Relaxed crystal structures

BiTh2N2 (I4/mmm), relaxed in PBE:
{"group": "I4/mmm", "cell": {"a": 4.079, "c": 14.146}, "sites": [["Bi", "2a", 0, 0, 0], ["Th", "4e", 0, 0, 0.3311], ["N", "4d", 0, 0.5, 0.25]]}

LaThN2 (R-3m), relaxed in PBE:
{"group": "R-3m", "cell": {"a": 3.701, "c": 18.187}, "sites": [["La", "3a", 0, 0, 0], ["Th", "3b", 0, 0, 0.5], ["N", "6c", 0, 0, 0.2418]]}

YThN2 (R-3m), relaxed in PBE:
{"group": "R-3m", "cell": {"a": 3.577, "c": 17.454}, "sites": [["Y", "3a", 0, 0, 0], ["Th", "3b", 0, 0, 0.5], ["N", "6c", 0, 0, 0.2513]]}

La3ThN4 (Pm-3m), relaxed in PBE:
{"group": "Pm-3m", "cell": {"a": 5.264}, "sites": [["Th", "1a", 0, 0, 0], ["La", "3c", 0, 0.5, 0.5], ["N", "1b", 0.5, 0.5, 0.5], ["N", "3d", 0.5, 0, 0]]}

BaTh2N3 (P-3m1), relaxed in PBE:
{"group": "P-3m1", "cell": {"a": 3.749, "c": 9.456}, "sites": [["Ba", "1a", 0, 0, 0], ["Th", "2d", "2/3", "1/3", 0.3366], ["N", "2d", "1/3", "2/3", 0.2214], ["N", "1b", 0, 0, 0.5]]}

CaTh2N3 (P-3m1), relaxed in PBE:
{"group": "P-3m1", "cell": {"a": 3.657, "c": 8.836}, "sites": [["Ca", "1a", 0, 0, 0], ["Th", "2d", "2/3", "1/3", 0.3264], ["N", "2d", "1/3", "2/3", 0.1805], ["N", "1b", 0, 0, 0.5]]}

AcThN2 (R-3m), relaxed in PBE:
{"group": "R-3m", "cell": {"a": 3.753, "c": 18.71}, "sites": [["Ac", "3a", 0, 0, 0], ["Th", "3b", 0, 0, 0.5], ["N", "6c", 0, 0, 0.2374]]}

CeThN2 (R-3m), relaxed in PBE:
{"group": "R-3m", "cell": {"a": 3.626, "c": 17.699}, "sites": [["Ce", "3a", 0, 0, 0], ["Th", "3b", 0, 0, 0.5], ["N", "6c", 0, 0, 0.2503]]}

La2ThN3 (I4/mmm), relaxed in PBE:
{"group": "I4/mmm", "cell": {"a": 3.717, "c": 15.773}, "sites": [["Th", "2a", 0, 0, 0], ["La", "4e", 0, 0, 0.3334], ["N", "2b", 0, 0, 0.5], ["N", "4e", 0, 0, 0.1564]]}

La3ThN4 (P4/mmm), relaxed in PBE:
{"group": "P4/mmm", "cell": {"a": 3.72, "c": 10.583}, "sites": [["Th", "1a", 0, 0, 0], ["La", "2h", 0.5, 0.5, 0.2513], ["La", "1b", 0, 0, 0.5], ["N", "1c", 0.5, 0.5, 0], ["N", "2g", 0, 0, 0.2317], ["N", "1d", 0.5, 0.5, 0.5]]}

La2ThN3 (P-3m1), relaxed in PBE:
{"group": "P-3m1", "cell": {"a": 3.717, "c": 9.144}, "sites": [["Th", "1a", 0, 0, 0], ["La", "2d", "2/3", "1/3", 0.3376], ["N", "2d", "1/3", "2/3", 0.1445], ["N", "1b", 0, 0, 0.5]]}

La3ThN4 (R-3m), relaxed in PBE:
{"group": "R-3m", "cell": {"a": 3.727, "c": 36.646}, "sites": [["Th", "3a", 0, 0, 0], ["La", "3b", 0, 0, 0.5], ["La", "6c", 0, 0, 0.2484], ["N", "6c", 0, 0, 0.3689], ["N", "6c", 0, 0, 0.1229]]}

Y3ThN4 (R-3m), relaxed in PBE:
{"group": "R-3m", "cell": {"a": 3.524, "c": 34.493}, "sites": [["Th", "3a", 0, 0, 0], ["Y", "3b", 0, 0, 0.5], ["Y", "6c", 0, 0, 0.247], ["N", "6c", 0, 0, 0.3763], ["N", "6c", 0, 0, 0.1256]]}
